Relaxed surfaces of MnCo5Ge3 (P63/mcm)

Miller indices refer to the conventional cell with roughly a = 7.0 Å, c = 5.0 Å. A slab's termination, or an adsorbate's site, needn't be the most stable one. Unless it was free, the lattice is the bulk crystal's, which may come from another functional.

A (10-10) slab (20 Co, 12 Ge and 4 Mn atoms), relaxed in RPBE:
36
Lattice="5.1109 0 0 0 7.0286 0 0 0 24.598" pbc="T T F"
Ge 1.277 2.092 7.029
Ge 3.834 4.936 7.029
Co 3.833 2.45 7.181
Co 1.278 4.578 7.181
Co 0 0 7.403
Co 2.555 0 7.403
Mn 0 3.514 9.126
Mn 2.555 3.514 9.126
Ge 3.833 1.093 9.195
Ge 1.278 5.936 9.195
Co 1.278 1.261 9.363
Co 3.833 5.768 9.363
Co 3.833 2.386 11.124
Co 1.278 4.643 11.124
Co 0 0 11.352
Co 2.555 0 11.352
Ge 1.278 2.297 11.431
Ge 3.833 4.731 11.431
Ge 3.833 1.217 13.167
Co 0 3.514 13.246
Co 2.555 3.514 13.246
Ge 1.278 5.811 13.167
Co 1.278 1.129 13.474
Co 3.833 5.9 13.474
Co 3.833 2.253 15.236
Co 1.278 4.775 15.236
Ge 1.278 2.421 15.403
Ge 3.833 4.607 15.403
Mn 0 0 15.472
Mn 2.555 0 15.472
Co 0 3.514 17.195
Co 2.555 3.514 17.195
Co 1.278 1.064 17.417
Co 3.833 5.965 17.417
Ge 3.834 1.422 17.569
Ge 1.277 5.607 17.569

A (10-10) slab with H added as an adsorbate (20 Co, 12 Ge, 1 H and 4 Mn atoms, net moment 3.9 μB), relaxed in RPBE with the first 24 atoms held:
37
Lattice="5.1109 0 0 0 7.0286 0 0 0 24.598" pbc="T T F"
Ge 1.277 2.092 5.779
Ge 3.834 4.936 5.779
Co 3.833 2.45 5.931
Co 1.278 4.578 5.931
Co 0 0 6.153
Co 2.555 0 6.153
Ge 3.833 1.093 7.945
Mn 0 3.514 7.876
Mn 2.555 3.514 7.876
Ge 1.278 5.936 7.945
Co 1.278 1.261 8.113
Co 3.833 5.768 8.113
Co 3.833 2.386 9.874
Co 1.278 4.643 9.874
Co 0 0 10.102
Co 2.555 0 10.102
Ge 1.278 2.297 10.181
Ge 3.833 4.731 10.181
Ge 3.833 1.217 11.917
Ge 1.278 5.811 11.917
Co 0 3.514 11.996
Co 2.555 3.514 11.996
Co 1.278 1.129 12.224
Co 3.833 5.9 12.224
Co 3.833 2.237 13.993
Co 1.264 4.764 13.999
Ge 3.826 4.589 14.127
Ge 1.271 2.408 14.185
Mn 2.554 7.009 14.193
Mn 5.109 7.015 14.249
Co 2.558 3.527 15.995
Co 5.09 3.529 15.996
Co 1.254 1.035 16.207
Co 3.831 5.93 16.202
Ge 3.821 1.38 16.302
Ge 1.27 5.619 16.31
H 3.827 4.307 16.905

A (10-10) slab with H added as an adsorbate (20 Co, 12 Ge, 1 H and 4 Mn atoms, net moment 5.3 μB), relaxed in RPBE with the first 24 atoms held:
37
Lattice="5.1109 0 0 0 7.0286 0 0 0 24.598" pbc="T T F"
Ge 1.277 2.092 5.779
Ge 3.834 4.936 5.779
Co 3.833 2.45 5.931
Co 1.278 4.578 5.931
Co 0 0 6.153
Co 2.555 0 6.153
Ge 3.833 1.093 7.945
Mn 0 3.514 7.876
Mn 2.555 3.514 7.876
Ge 1.278 5.936 7.945
Co 1.278 1.261 8.113
Co 3.833 5.768 8.113
Co 3.833 2.386 9.874
Co 1.278 4.643 9.874
Co 0 0 10.102
Co 2.555 0 10.102
Ge 1.278 2.297 10.181
Ge 3.833 4.731 10.181
Ge 3.833 1.217 11.917
Ge 1.278 5.811 11.917
Co 0 3.514 11.996
Co 2.555 3.514 11.996
Co 1.278 1.129 12.224
Co 3.833 5.9 12.224
Co 3.79 2.264 13.988
Co 1.321 4.766 13.989
Mn 0 0 14.172
Ge 1.256 2.405 14.188
Ge 3.854 4.624 14.189
Mn 2.555 0 14.275
Co 0 3.514 15.957
Co 2.554 3.513 16.01
Co 1.281 1.023 16.221
Co 3.83 6.007 16.221
Ge 3.837 1.432 16.309
Ge 1.273 5.597 16.309
H 2.543 3.504 17.506

A (10-10) slab (20 Co, 12 Ge and 4 Mn atoms, net moment 2.6 μB), relaxed in r2SCAN with the first 18 atoms held:
36
Lattice="5.0129 0 0 0 6.9525 0 0 0 24.5235" pbc="T T F"
Ge 1.216 2.07 5.775
Ge 3.797 4.883 5.775
Co 3.732 2.433 5.913
Co 1.281 4.519 5.913
Co 2.506 0 6.142
Co 0 0 6.171
Mn 2.506 3.476 7.865
Ge 3.786 1.094 7.973
Mn 0 3.476 7.984
Ge 1.227 5.859 7.973
Co 1.273 1.243 8.059
Co 3.74 5.709 8.059
Co 3.76 2.367 9.923
Co 1.253 4.586 9.923
Co 0 0 10.008
Co 2.506 0 10.008
Ge 1.253 2.257 10.112
Ge 3.76 4.695 10.112
Ge 3.588 1.191 11.879
Ge 1.425 5.762 11.879
Co 0 3.476 11.952
Co 2.506 3.476 11.964
Co 1.017 1.093 12.154
Co 3.996 5.859 12.154
Co 3.8 2.208 13.919
Co 1.213 4.744 13.919
Ge 1.265 2.405 14.044
Ge 3.748 4.548 14.044
Mn 0 0 14.143
Mn 2.506 0 14.145
Co 0 3.476 15.844
Co 2.506 3.476 15.842
Co 1.307 1.057 16.122
Co 3.706 5.896 16.122
Ge 3.801 1.416 16.235
Ge 1.212 5.537 16.235

A (10-10) slab with Cl added as an adsorbate (1 Cl, 40 Co, 24 Ge and 8 Mn atoms, net moment 8.5 μB), relaxed in r2SCAN with the first 36 atoms held:
73
Lattice="5.0129 6.9525 0 -5.0129 6.9525 0 0 0 24.5235" pbc="T T F"
Ge 1.216 2.07 5.775
Ge -1.216 4.883 5.775
Ge 1.216 9.022 5.775
Ge -1.216 11.836 5.775
Co -1.281 2.433 5.913
Co 1.281 4.519 5.913
Co -1.281 9.386 5.913
Co 1.281 11.472 5.913
Co -2.506 6.953 6.142
Co 2.506 6.953 6.142
Co 0 0 6.171
Co 0 6.953 6.171
Mn -2.506 3.476 7.865
Mn 2.506 3.476 7.865
Mn 0 3.476 7.984
Ge -3.786 5.859 7.973
Ge 1.227 5.859 7.973
Ge -1.227 8.046 7.973
Ge 3.786 8.046 7.973
Mn 0 10.429 7.984
Co -1.273 5.709 8.059
Co 3.74 5.709 8.059
Co -3.74 8.196 8.059
Co 1.273 8.196 8.059
Co -1.253 2.367 9.923
Co 1.253 4.586 9.923
Co -1.253 9.319 9.923
Co 1.253 11.538 9.923
Co 0 0 10.008
Co -2.506 6.953 10.008
Co 0 6.953 10.008
Co 2.506 6.953 10.008
Ge 1.253 2.257 10.112
Ge -1.253 4.695 10.112
Ge 1.253 9.21 10.112
Ge -1.253 11.648 10.112
Co 0.003 3.476 11.9
Ge 1.424 5.749 11.925
Ge -3.699 5.788 11.879
Ge -1.448 8.14 11.904
Ge 3.685 8.129 11.891
Co -0.002 10.454 11.938
Co 2.501 3.48 12.002
Co 2.509 10.405 12.014
Co 3.845 5.822 12.191
Co -0.995 5.853 12.176
Co 0.973 8.048 12.16
Co -3.893 8.085 12.184
Co -1.01 2.254 13.927
Co -1.125 9.187 13.925
Co 1.179 11.705 13.92
Co 1.034 4.676 13.96
Ge 1.389 2.367 14.117
Ge -1.37 4.577 14.101
Mn 2.531 6.953 14.116
Ge 1.336 9.355 14.068
Mn -4.983 6.953 14.181
Mn -2.491 6.956 14.167
Mn 0.015 6.954 14.159
Ge -1.285 11.52 14.15
Co -2.484 3.471 15.86
Co -2.493 10.393 15.894
Co 0.047 10.422 15.903
Co 0 3.493 16.106
Co 1.343 8.034 16.12
Ge 1.252 5.609 16.178
Co -1.289 5.899 16.166
Co 3.72 5.912 16.166
Co -3.685 7.952 16.204
Ge -1.119 8.333 16.177
Ge 3.76 8.334 16.183
Ge -3.776 5.529 16.267
Cl 1.378 2.711 17.849

A (10-10) slab with Cl added as an adsorbate (1 Cl, 40 Co, 24 Ge and 8 Mn atoms, net moment 9.1 μB), relaxed in r2SCAN with the first 36 atoms held:
73
Lattice="5.0129 6.9525 0 -5.0129 6.9525 0 0 0 24.5235" pbc="T T F"
Ge 1.216 2.07 5.775
Ge -1.216 4.883 5.775
Ge 1.216 9.022 5.775
Ge -1.216 11.836 5.775
Co -1.281 2.433 5.913
Co 1.281 4.519 5.913
Co -1.281 9.386 5.913
Co 1.281 11.472 5.913
Co -2.506 6.953 6.142
Co 2.506 6.953 6.142
Co 0 0 6.171
Co 0 6.953 6.171
Mn -2.506 3.476 7.865
Mn 2.506 3.476 7.865
Mn 0 3.476 7.984
Ge -3.786 5.859 7.973
Ge 1.227 5.859 7.973
Ge -1.227 8.046 7.973
Ge 3.786 8.046 7.973
Mn 0 10.429 7.984
Co -1.273 5.709 8.059
Co 3.74 5.709 8.059
Co -3.74 8.196 8.059
Co 1.273 8.196 8.059
Co -1.253 2.367 9.923
Co 1.253 4.586 9.923
Co -1.253 9.319 9.923
Co 1.253 11.538 9.923
Co 0 0 10.008
Co -2.506 6.953 10.008
Co 0 6.953 10.008
Co 2.506 6.953 10.008
Ge 1.253 2.257 10.112
Ge -1.253 4.695 10.112
Ge 1.253 9.21 10.112
Ge -1.253 11.648 10.112
Co 2.506 3.476 11.929
Ge -3.59 5.778 11.897
Ge 1.33 5.758 11.9
Ge -1.33 8.147 11.9
Ge 3.59 8.127 11.897
Co -2.506 3.476 11.99
Co -0.039 3.522 11.97
Co 0.039 10.383 11.97
Co -1.199 5.837 12.144
Co 1.199 8.068 12.144
Co 4.056 5.844 12.173
Co -4.056 8.061 12.173
Co -1.159 2.215 13.929
Co 1.159 11.69 13.929
Co 1.328 4.711 13.955
Co -1.328 9.194 13.955
Ge 1.279 2.379 14.105
Ge -1.24 4.559 14.073
Mn -2.508 6.944 14.132
Mn 0 6.953 14.061
Mn 2.508 6.961 14.132
Ge 1.24 9.346 14.073
Ge -1.279 11.526 14.105
Mn 0 0 14.211
Co -2.506 3.476 15.815
Co 0.054 3.515 15.881
Co -0.054 10.39 15.881
Co 2.506 3.476 15.994
Co -1.358 5.87 16.116
Co 1.358 8.035 16.116
Ge 1.129 5.644 16.173
Co 3.627 5.925 16.18
Co -3.627 7.98 16.18
Ge -1.129 8.261 16.173
Ge -3.828 5.509 16.252
Ge 3.828 8.396 16.252
Cl 2.506 3.476 18.231

A (10-10) slab with O added as an adsorbate (20 Co, 12 Ge, 4 Mn and 1 O atoms, net moment 4.1 μB), relaxed in RPBE with the first 24 atoms held:
37
Lattice="5.1109 0 0 0 7.0286 0 0 0 24.598" pbc="T T F"
Ge 1.277 2.092 5.779
Ge 3.834 4.936 5.779
Co 3.833 2.45 5.931
Co 1.278 4.578 5.931
Co 0 0 6.153
Co 2.555 0 6.153
Ge 3.833 1.093 7.945
Mn 0 3.514 7.876
Mn 2.555 3.514 7.876
Ge 1.278 5.936 7.945
Co 1.278 1.261 8.113
Co 3.833 5.768 8.113
Co 3.833 2.386 9.874
Co 1.278 4.643 9.874
Co 0 0 10.102
Co 2.555 0 10.102
Ge 1.278 2.297 10.181
Ge 3.833 4.731 10.181
Ge 3.833 1.217 11.917
Ge 1.278 5.811 11.917
Co 0 3.514 11.996
Co 2.555 3.514 11.996
Co 1.278 1.129 12.224
Co 3.833 5.9 12.224
Co 3.818 2.227 14.027
Co 1.22 4.747 14.024
Ge 3.793 4.571 14.092
Mn 5.086 0.001 14.237
Ge 1.272 2.394 14.172
Mn 2.545 6.99 14.173
Co 5.075 3.524 16.046
Co 2.526 3.556 16.045
Co 1.175 1.093 16.207
Co 3.819 5.821 16.185
Ge 3.74 1.275 16.295
Ge 1.251 5.699 16.256
O 3.819 4.246 17.243

A (10-10) slab with O added as an adsorbate (20 Co, 12 Ge, 4 Mn and 1 O atoms, net moment 11.5 μB), relaxed in RPBE with the first 24 atoms held:
37
Lattice="5.1109 0 0 0 7.0286 0 0 0 24.598" pbc="T T F"
Ge 1.277 2.092 5.779
Ge 3.834 4.936 5.779
Co 3.833 2.45 5.931
Co 1.278 4.578 5.931
Co 0 0 6.153
Co 2.555 0 6.153
Ge 3.833 1.093 7.945
Mn 0 3.514 7.876
Mn 2.555 3.514 7.876
Ge 1.278 5.936 7.945
Co 1.278 1.261 8.113
Co 3.833 5.768 8.113
Co 3.833 2.386 9.874
Co 1.278 4.643 9.874
Co 0 0 10.102
Co 2.555 0 10.102
Ge 1.278 2.297 10.181
Ge 3.833 4.731 10.181
Ge 3.833 1.217 11.917
Ge 1.278 5.811 11.917
Co 0 3.514 11.996
Co 2.555 3.514 11.996
Co 1.278 1.129 12.224
Co 3.833 5.9 12.224
Co 3.868 2.255 13.998
Mn 5.1 0.023 14.144
Ge 1.307 2.428 14.136
Co 1.293 4.805 14.062
Mn 2.543 0.009 14.213
Ge 3.843 4.597 14.163
Co 0.032 3.446 15.972
Co 2.572 3.445 15.974
Co 3.811 6.009 16.137
Co 1.307 1.055 16.196
Ge 3.854 1.399 16.302
Ge 1.22 5.731 16.352
O 1.314 4.055 17.267

A (10-10) slab with CO added as an adsorbate (1 C, 20 Co, 12 Ge, 4 Mn and 1 O atoms, net moment 2.4 μB), relaxed in RPBE with the first 24 atoms held:
38
Lattice="5.1109 0 0 0 7.0286 0 0 0 24.598" pbc="T T F"
Ge 1.277 2.092 5.779
Ge 3.834 4.936 5.779
Co 3.833 2.45 5.931
Co 1.278 4.578 5.931
Co 0 0 6.153
Co 2.555 0 6.153
Ge 3.833 1.093 7.945
Mn 0 3.514 7.876
Mn 2.555 3.514 7.876
Ge 1.278 5.936 7.945
Co 1.278 1.261 8.113
Co 3.833 5.768 8.113
Co 3.833 2.386 9.874
Co 1.278 4.643 9.874
Co 0 0 10.102
Co 2.555 0 10.102
Ge 1.278 2.297 10.181
Ge 3.833 4.731 10.181
Ge 3.833 1.217 11.917
Ge 1.278 5.811 11.917
Co 0 3.514 11.996
Co 2.555 3.514 11.996
Co 1.278 1.129 12.224
Co 3.833 5.9 12.224
Co 3.803 2.22 13.996
Co 1.239 4.755 13.999
Ge 3.799 4.571 14.125
Ge 1.253 2.408 14.193
Mn 2.543 6.997 14.17
Mn 5.099 7.018 14.234
Co 2.544 3.548 16.036
Co 5.033 3.557 16.024
Co 1.198 1.055 16.212
Co 3.8 5.874 16.212
Ge 3.771 1.348 16.283
Ge 1.253 5.646 16.261
C 3.85 4.295 17.416
O 3.808 4.222 18.606

A (10-10) slab with CO added as an adsorbate (1 C, 20 Co, 12 Ge, 4 Mn and 1 O atoms), relaxed in RPBE with the first 24 atoms held:
38
Lattice="5.1109 0 0 0 7.0286 0 0 0 24.598" pbc="T T F"
Ge 1.277 2.092 5.779
Ge 3.834 4.936 5.779
Co 3.833 2.45 5.931
Co 1.278 4.578 5.931
Co 0 0 6.153
Co 2.555 0 6.153
Ge 3.833 1.093 7.945
Mn 0 3.514 7.876
Mn 2.555 3.514 7.876
Ge 1.278 5.936 7.945
Co 1.278 1.261 8.113
Co 3.833 5.768 8.113
Co 3.833 2.386 9.874
Co 1.278 4.643 9.874
Co 0 0 10.102
Co 2.555 0 10.102
Ge 1.278 2.297 10.181
Ge 3.833 4.731 10.181
Ge 3.833 1.217 11.917
Ge 1.278 5.811 11.917
Co 0 3.514 11.996
Co 2.555 3.514 11.996
Co 1.278 1.129 12.224
Co 3.833 5.9 12.224
Co 3.835 2.279 13.98
Co 1.281 4.793 13.979
Ge 1.278 2.438 14.131
Mn 2.57 0.018 14.213
Mn 5.1 0.018 14.213
Ge 3.836 4.648 14.195
Co 0.016 3.515 15.944
Co 2.543 3.514 15.941
Co 1.278 1.123 16.139
Ge 1.281 5.663 16.232
Ge 3.834 1.447 16.324
Co 3.836 6.016 16.385
C 3.836 5.528 18.085
O 3.837 5.242 19.21

A (10-10) slab (20 Co, 12 Ge and 4 Mn atoms, net moment 0.1 μB), relaxed in RPBE with the first 24 atoms held:
36
Lattice="5.1109 0 0 0 7.0286 0 0 0 24.598" pbc="T T F"
Ge 1.277 2.092 5.779
Ge 3.834 4.936 5.779
Co 3.833 2.45 5.931
Co 1.278 4.578 5.931
Co 0 0 6.153
Co 2.555 0 6.153
Ge 3.833 1.093 7.945
Mn 0 3.514 7.876
Mn 2.555 3.514 7.876
Ge 1.278 5.936 7.945
Co 1.278 1.261 8.113
Co 3.833 5.768 8.113
Co 3.833 2.386 9.874
Co 1.278 4.643 9.874
Co 0 0 10.102
Co 2.555 0 10.102
Ge 1.278 2.297 10.181
Ge 3.833 4.731 10.181
Ge 3.833 1.217 11.917
Ge 1.278 5.811 11.917
Co 0 3.514 11.996
Co 2.555 3.514 11.996
Co 1.278 1.129 12.224
Co 3.833 5.9 12.224
Co 3.838 2.242 13.997
Co 1.283 4.786 13.996
Mn 2.557 0 14.187
Ge 1.277 2.42 14.165
Ge 3.841 4.609 14.165
Mn 0.002 0 14.269
Co 0.004 3.515 15.943
Co 2.56 3.513 15.932
Co 1.257 1.06 16.199
Co 3.862 5.97 16.2
Ge 3.822 1.438 16.34
Ge 1.297 5.591 16.337

A (10-10) slab with N added as an adsorbate (40 Co, 24 Ge, 8 Mn and 1 N atoms, net moment 7.4 μB), relaxed in r2SCAN with the first 36 atoms held:
73
Lattice="5.0129 6.9525 0 -5.0129 6.9525 0 0 0 24.5235" pbc="T T F"
Ge 1.216 2.07 5.775
Ge -1.216 4.883 5.775
Ge 1.216 9.022 5.775
Ge -1.216 11.836 5.775
Co -1.281 2.433 5.913
Co 1.281 4.519 5.913
Co -1.281 9.386 5.913
Co 1.281 11.472 5.913
Co -2.506 6.953 6.142
Co 2.506 6.953 6.142
Co 0 0 6.171
Co 0 6.953 6.171
Mn -2.506 3.476 7.865
Mn 2.506 3.476 7.865
Mn 0 3.476 7.984
Ge -3.786 5.859 7.973
Ge 1.227 5.859 7.973
Ge -1.227 8.046 7.973
Ge 3.786 8.046 7.973
Mn 0 10.429 7.984
Co -1.273 5.709 8.059
Co 3.74 5.709 8.059
Co -3.74 8.196 8.059
Co 1.273 8.196 8.059
Co -1.253 2.367 9.923
Co 1.253 4.586 9.923
Co -1.253 9.319 9.923
Co 1.253 11.538 9.923
Co 0 0 10.008
Co -2.506 6.953 10.008
Co 0 6.953 10.008
Co 2.506 6.953 10.008
Ge 1.253 2.257 10.112
Ge -1.253 4.695 10.112
Ge 1.253 9.21 10.112
Ge -1.253 11.648 10.112
Co 0.036 3.446 11.948
Ge -3.679 5.749 11.89
Ge 1.406 5.784 11.875
Ge -1.415 8.134 11.891
Ge 3.696 8.163 11.894
Co -0.046 10.453 11.912
Co -2.509 10.423 12.001
Co 2.495 10.442 11.987
Co -1.003 5.85 12.167
Co 3.877 5.875 12.154
Co -3.836 8.059 12.168
Co 0.964 8.054 12.17
Co 1.131 4.74 13.903
Co -1.086 9.212 13.942
Co 1.006 11.694 13.945
Co -1.23 2.236 13.953
Ge -1.406 11.532 14.023
Ge 1.249 2.406 14.099
Ge -1.358 4.574 14.072
Mn -2.556 6.966 14.104
Ge 1.332 9.361 14.053
Mn -0.043 6.962 14.153
Mn 2.459 6.963 14.161
Mn 4.947 6.972 14.185
Co -0.045 3.479 15.876
Co 2.508 3.601 15.922
Co 2.432 10.45 15.855
Co -0.08 10.477 15.988
Co -1.376 5.894 16.142
Co -3.737 8.03 16.139
Ge -3.775 5.594 16.2
Ge 1.06 5.592 16.179
Co 3.635 5.871 16.212
Co 1.257 8.048 16.157
Ge -1.269 8.328 16.19
Ge 3.733 8.388 16.279
N -1.286 11.204 17.005

A (10-10) slab (40 Co, 24 Ge and 8 Mn atoms, net moment 5 μB), relaxed in r2SCAN with the first 36 atoms held:
72
Lattice="5.0129 6.9525 0 -5.0129 6.9525 0 0 0 24.5235" pbc="T T F"
Ge 1.216 2.07 5.775
Ge -1.216 4.883 5.775
Ge 1.216 9.022 5.775
Ge -1.216 11.836 5.775
Co -1.281 2.433 5.913
Co 1.281 4.519 5.913
Co -1.281 9.386 5.913
Co 1.281 11.472 5.913
Co -2.506 6.953 6.142
Co 2.506 6.953 6.142
Co 0 0 6.171
Co 0 6.953 6.171
Mn -2.506 3.476 7.865
Mn 2.506 3.476 7.865
Mn 0 3.476 7.984
Ge -3.786 5.859 7.973
Ge 1.227 5.859 7.973
Ge -1.227 8.046 7.973
Ge 3.786 8.046 7.973
Mn 0 10.429 7.984
Co -1.273 5.709 8.059
Co 3.74 5.709 8.059
Co -3.74 8.196 8.059
Co 1.273 8.196 8.059
Co -1.253 2.367 9.923
Co 1.253 4.586 9.923
Co -1.253 9.319 9.923
Co 1.253 11.538 9.923
Co 0 0 10.008
Co -2.506 6.953 10.008
Co 0 6.953 10.008
Co 2.506 6.953 10.008
Ge 1.253 2.257 10.112
Ge -1.253 4.695 10.112
Ge 1.253 9.21 10.112
Ge -1.253 11.648 10.112
Ge -3.798 5.779 11.897
Ge 1.23 5.781 11.892
Ge -1.21 8.119 11.891
Ge 3.809 8.14 11.893
Co -0.014 3.404 11.96
Co 2.454 3.53 11.965
Co -2.566 3.57 11.959
Co -0.098 10.36 11.982
Co -1.254 5.801 12.186
Co 3.753 5.828 12.186
Co -3.643 8.091 12.197
Co 1.385 8.102 12.192
Co -1.563 2.219 13.904
Co 0.993 4.743 13.915
Co -1.568 9.145 13.915
Co 0.973 11.694 13.922
Ge 0.979 2.397 14.108
Ge -1.5 4.556 14.131
Mn -0.164 6.936 14.104
Mn 4.847 6.949 14.115
Ge 0.985 9.347 14.102
Ge -1.499 11.489 14.102
Mn -2.677 6.944 14.214
Mn 2.338 6.943 14.211
Co -0.266 10.399 15.849
Co -0.266 3.445 15.853
Co 2.258 3.482 15.935
Co 2.248 10.423 15.95
Ge 0.991 5.527 16.24
Co -1.484 5.894 16.179
Co 3.536 5.892 16.161
Co -3.923 7.988 16.166
Co 1.083 7.996 16.161
Ge -1.424 8.356 16.261
Ge 3.588 8.355 16.259
Ge 0.995 12.476 16.256

A (10-10) slab with O added as an adsorbate (40 Co, 24 Ge, 8 Mn and 1 O atoms, net moment 5.2 μB), relaxed in r2SCAN with the first 36 atoms held:
73
Lattice="5.0129 6.9525 0 -5.0129 6.9525 0 0 0 24.5235" pbc="T T F"
Ge 1.216 2.07 5.775
Ge -1.216 4.883 5.775
Ge 1.216 9.022 5.775
Ge -1.216 11.836 5.775
Co -1.281 2.433 5.913
Co 1.281 4.519 5.913
Co -1.281 9.386 5.913
Co 1.281 11.472 5.913
Co -2.506 6.953 6.142
Co 2.506 6.953 6.142
Co 0 0 6.171
Co 0 6.953 6.171
Mn -2.506 3.476 7.865
Mn 2.506 3.476 7.865
Mn 0 3.476 7.984
Ge -3.786 5.859 7.973
Ge 1.227 5.859 7.973
Ge -1.227 8.046 7.973
Ge 3.786 8.046 7.973
Mn 0 10.429 7.984
Co -1.273 5.709 8.059
Co 3.74 5.709 8.059
Co -3.74 8.196 8.059
Co 1.273 8.196 8.059
Co -1.253 2.367 9.923
Co 1.253 4.586 9.923
Co -1.253 9.319 9.923
Co 1.253 11.538 9.923
Co 0 0 10.008
Co -2.506 6.953 10.008
Co 0 6.953 10.008
Co 2.506 6.953 10.008
Ge 1.253 2.257 10.112
Ge -1.253 4.695 10.112
Ge 1.253 9.21 10.112
Ge -1.253 11.648 10.112
Ge -3.679 5.741 11.906
Ge 1.443 5.782 11.896
Ge -1.425 8.109 11.888
Ge 3.685 8.159 11.906
Co 0.036 3.421 11.978
Co -2.505 3.487 11.965
Co -2.503 10.432 11.991
Co -0.04 10.465 11.955
Co 3.845 5.85 12.144
Co -3.818 8.039 12.131
Co -0.937 5.829 12.168
Co 0.961 8.061 12.166
Co 1.138 4.746 13.927
Co -1.144 9.165 13.898
Co -1.297 2.236 13.979
Ge 1.283 2.392 14.029
Co 1.245 11.695 13.985
Mn -0.002 0.03 14.099
Ge -1.332 4.575 14.118
Mn 2.515 6.947 14.12
Ge 1.303 9.352 14.086
Ge -1.276 11.521 14.062
Mn -2.491 6.939 14.162
Mn 0.011 6.952 14.177
Co 0.019 3.395 15.825
Co -2.505 10.419 15.806
Co 0.014 10.461 15.823
Co 3.66 5.892 16.129
Co -3.673 8.035 16.083
Co 1.34 7.966 16.128
Co 2.524 10.337 16.07
Ge 1.235 5.493 16.234
Ge -3.92 5.63 16.247
Ge -1.195 8.425 16.232
Co -1.171 6.003 16.261
Ge 3.847 8.295 16.264
O -2.468 4.926 17.19

A (10-10) slab with O added as an adsorbate (40 Co, 24 Ge, 8 Mn and 1 O atoms, net moment 5.6 μB), relaxed in r2SCAN with the first 36 atoms held:
73
Lattice="5.0129 6.9525 0 -5.0129 6.9525 0 0 0 24.5235" pbc="T T F"
Ge 1.216 2.07 5.775
Ge -1.216 4.883 5.775
Ge 1.216 9.022 5.775
Ge -1.216 11.836 5.775
Co -1.281 2.433 5.913
Co 1.281 4.519 5.913
Co -1.281 9.386 5.913
Co 1.281 11.472 5.913
Co -2.506 6.953 6.142
Co 2.506 6.953 6.142
Co 0 0 6.171
Co 0 6.953 6.171
Mn -2.506 3.476 7.865
Mn 2.506 3.476 7.865
Mn 0 3.476 7.984
Ge -3.786 5.859 7.973
Ge 1.227 5.859 7.973
Ge -1.227 8.046 7.973
Ge 3.786 8.046 7.973
Mn 0 10.429 7.984
Co -1.273 5.709 8.059
Co 3.74 5.709 8.059
Co -3.74 8.196 8.059
Co 1.273 8.196 8.059
Co -1.253 2.367 9.923
Co 1.253 4.586 9.923
Co -1.253 9.319 9.923
Co 1.253 11.538 9.923
Co 0 0 10.008
Co -2.506 6.953 10.008
Co 0 6.953 10.008
Co 2.506 6.953 10.008
Ge 1.253 2.257 10.112
Ge -1.253 4.695 10.112
Ge 1.253 9.21 10.112
Ge -1.253 11.648 10.112
Ge -3.59 5.741 11.899
Ge 1.428 5.762 11.887
Ge -1.411 8.167 11.911
Ge 3.61 8.156 11.878
Co -0.001 10.432 11.882
Co -2.511 3.499 11.988
Co -0.001 3.475 11.954
Co -2.506 10.387 11.987
Co -1.023 5.871 12.144
Co 4.013 5.888 12.134
Co -3.975 8.029 12.16
Co 1.023 8.055 12.164
Co -1.191 2.198 13.929
Co 1.208 4.736 13.935
Co 0.997 11.647 13.936
Ge 1.299 2.402 14.037
Ge -1.297 4.533 14.023
Co -0.994 9.225 13.977
Ge 1.401 9.347 14.045
Ge -1.387 11.52 13.971
Mn -2.499 6.946 14.114
Mn 0.014 6.942 14.122
Mn 4.999 6.95 14.182
Mn 2.508 6.951 14.154
Co -0.009 3.456 15.836
Co 2.497 10.431 15.837
Co 2.516 3.49 15.911
Co -1.333 5.851 16.095
Co -3.675 8.037 16.106
Co 1.302 8.019 16.138
Co -0.008 10.447 16.063
Ge -3.743 5.592 16.168
Ge 1.095 5.576 16.198
Co 3.62 5.872 16.152
Ge -1.211 8.269 16.196
Ge 3.784 8.341 16.242
O -1.353 11.192 17.123

A (10-10) slab (40 Co, 24 Ge and 8 Mn atoms, net moment 5.2 μB), relaxed in r2SCAN with the first 36 atoms held:
72
Lattice="5.0129 6.9525 0 -5.0129 6.9525 0 0 0 24.5235" pbc="T T F"
Ge 1.216 2.07 5.775
Ge -1.216 4.883 5.775
Ge 1.216 9.022 5.775
Ge -1.216 11.836 5.775
Co -1.281 2.433 5.913
Co 1.281 4.519 5.913
Co -1.281 9.386 5.913
Co 1.281 11.472 5.913
Co -2.506 6.953 6.142
Co 2.506 6.953 6.142
Co 0 0 6.171
Co 0 6.953 6.171
Mn -2.506 3.476 7.865
Mn 2.506 3.476 7.865
Mn 0 3.476 7.984
Ge -3.786 5.859 7.973
Ge 1.227 5.859 7.973
Ge -1.227 8.046 7.973
Ge 3.786 8.046 7.973
Mn 0 10.429 7.984
Co -1.273 5.709 8.059
Co 3.74 5.709 8.059
Co -3.74 8.196 8.059
Co 1.273 8.196 8.059
Co -1.253 2.367 9.923
Co 1.253 4.586 9.923
Co -1.253 9.319 9.923
Co 1.253 11.538 9.923
Co 0 0 10.008
Co -2.506 6.953 10.008
Co 0 6.953 10.008
Co 2.506 6.953 10.008
Ge 1.253 2.257 10.112
Ge -1.253 4.695 10.112
Ge 1.253 9.21 10.112
Ge -1.253 11.648 10.112
Co -0.001 3.471 11.937
Ge -3.601 5.746 11.92
Ge 1.377 5.724 11.904
Ge -1.411 8.155 11.918
Ge 3.64 8.181 11.903
Co 0 10.428 11.898
Co -2.475 10.419 11.995
Co 2.475 10.44 11.996
Co -1.061 5.854 12.178
Co 3.977 5.881 12.168
Co -3.944 8.046 12.175
Co 1.037 8.026 12.171
Co -1.142 2.224 13.948
Co 1.138 4.724 13.946
Co -0.952 9.231 13.938
Co 0.952 11.624 13.94
Ge 1.316 2.39 14.073
Ge -1.316 4.557 14.077
Ge 1.427 9.328 14.084
Ge -1.426 11.532 14.075
Mn -2.505 6.95 14.17
Mn 5.007 6.944 14.162
Mn 0.01 6.959 14.161
Mn 2.509 6.953 14.172
Co -2.502 3.496 15.837
Co -2.506 10.405 15.815
Co 0 3.473 15.894
Co 0 10.428 16.044
Co -1.286 5.897 16.138
Co -3.722 8.008 16.137
Ge -3.77 5.548 16.241
Co 3.73 5.894 16.16
Co 1.284 8.002 16.161
Ge -1.242 8.358 16.243
Ge 1.238 5.526 16.261
Ge 3.78 8.367 16.264
